Relaxed surfaces of FeCo6 (I4/mmm)

Miller indices refer to the conventional cell with roughly a = 2.8 Å, c = 19.6 Å. A slab's termination, or an adsorbate's site, needn't be the most stable one. Unless it was free, the lattice is the bulk crystal's, which may come from another functional.

A (110) slab (36 Co and 6 Fe atoms, net moment 86.4 μB), relaxed in r2SCAN with the first 14 atoms held:
42
Lattice="3.9728 0 0 -1.9864 9.8405 0 0 0 24.0719" pbc="T T F"
Fe 0 0 11.043
Co 1.986 1.418 11.043
Co 0 2.843 11.043
Co 1.986 4.221 11.043
Co 0 5.619 11.043
Co 1.986 6.997 11.043
Co 0 8.423 11.043
Fe 1.986 0 13.029
Co 0 1.418 13.029
Co 1.986 2.843 13.029
Co 0 4.221 13.029
Co 1.986 5.619 13.029
Co 0 6.997 13.029
Co 1.986 8.423 13.029
Fe 0 0 7.044
Co 1.986 1.44 7.129
Co 0 2.835 7.127
Co 1.986 4.201 7.12
Co 0 5.64 7.12
Co 1.986 7.006 7.127
Co 0 8.4 7.129
Fe 1.986 0 9.029
Co 0 1.403 9.046
Co 1.986 2.835 9.044
Co 0 7.006 9.044
Co 1.986 8.438 9.046
Co 0 4.223 9.051
Co 1.986 5.618 9.051
Fe 0 0 15.043
Co 1.986 1.403 15.025
Co 0 2.835 15.027
Co 1.986 4.223 15.021
Co 0 5.618 15.021
Co 1.986 7.006 15.027
Co 0 8.438 15.025
Co 0 1.44 16.943
Co 1.986 2.835 16.945
Co 0 7.006 16.945
Co 1.986 8.4 16.943
Fe 1.986 0 17.027
Co 0 4.201 16.952
Co 1.986 5.64 16.952

A (107) slab (36 Co and 6 Fe atoms, net moment 86.6 μB), relaxed in r2SCAN with the first 14 atoms held:
42
Lattice="2.8092 0 0 -1.4046 13.9106 0 0 0 24.1212" pbc="T T F"
Co 0 7.94 11.044
Co 0 0.022 11.075
Co 1.405 2.023 11.09
Co 0 3.991 11.07
Co 1.405 5.972 11.064
Co 1.405 9.941 11.059
Fe 0 11.937 11.067
Co 0 5.954 13.032
Co 1.405 7.956 13.046
Co 1.405 0.038 13.077
Co 0 2.005 13.057
Co 1.405 3.987 13.051
Fe 0 9.951 13.054
Co 1.405 11.947 13.063
Fe 1.405 1.985 7.065
Co 1.405 5.969 7.143
Co 0 7.918 7.135
Co 1.405 9.904 7.129
Co 0 11.891 7.141
Co 1.405 13.885 7.127
Co 0 4 7.192
Co 0 9.942 9.029
Fe 1.405 0.008 9.054
Co 0 2.001 9.067
Co 1.405 3.987 9.098
Co 0 5.969 9.07
Co 1.405 7.966 9.067
Co 1.405 11.922 9.083
Co 0 3.991 15.023
Co 1.405 9.967 15.038
Co 0 0.011 15.055
Co 1.405 2.009 15.051
Co 1.405 5.977 15.054
Fe 0 7.969 15.067
Co 0 11.946 15.093
Co 1.405 3.978 16.93
Co 1.405 0.06 16.986
Co 0 2.009 16.979
Co 1.405 8.003 16.994
Co 0 9.997 16.98
Co 1.405 11.984 16.992
Fe 0 5.993 17.057

A (001) slab (12 Co and 2 Fe atoms, net moment 29 μB), relaxed in r2SCAN:
14
Lattice="2.8092 0 0 0 2.8092 0 0 0 32.4235" pbc="T T F"
Co 0 0 7.144
Co 1.405 1.405 8.388
Co 0 0 9.873
Fe 1.405 1.405 11.277
Co 0 0 12.704
Co 1.405 1.405 14.13
Co 0 0 15.509
Co 1.405 1.405 16.914
Co 0 0 18.294
Co 1.405 1.405 19.72
Fe 0 0 21.146
Co 1.405 1.405 22.551
Co 0 0 24.035
Co 1.405 1.405 25.28

A (105) slab (30 Co and 5 Fe atoms, net moment 72.3 μB), relaxed in r2SCAN with the first 13 atoms held:
35
Lattice="2.8092 0 0 -1.4046 12.0895 0 0 0 25.253" pbc="T T F"
Co 1.405 2.62 10.666
Co 0 0.683 11.008
Co 0 10.796 11.323
Fe 1.405 8.826 11.643
Co 0 6.856 11.963
Co 1.405 4.879 12.278
Co 0 2.942 12.621
Co 1.405 0.988 12.952
Co 1.405 11.14 13.295
Co 0 9.164 13.61
Fe 1.405 7.194 13.93
Co 0 5.224 14.25
Co 1.405 3.248 14.564
Fe 0 0.128 7.196
Co 0 10.215 7.425
Co 1.405 8.214 7.764
Co 0 6.209 8.128
Co 1.405 4.218 8.397
Co 0 2.283 8.649
Co 1.405 0.356 9.08
Fe 1.405 10.451 9.337
Co 0 8.489 9.68
Co 1.405 6.534 9.981
Co 0 4.586 10.293
Co 0 1.309 14.896
Co 0 11.444 15.26
Co 1.405 9.486 15.615
Co 0 7.524 15.864
Fe 1.405 5.536 16.242
Co 0 3.577 16.51
Co 1.405 1.605 16.792
Co 1.405 11.76 17.155
Co 0 9.812 17.497
Co 1.405 7.817 17.781
Co 0 5.897 18.07
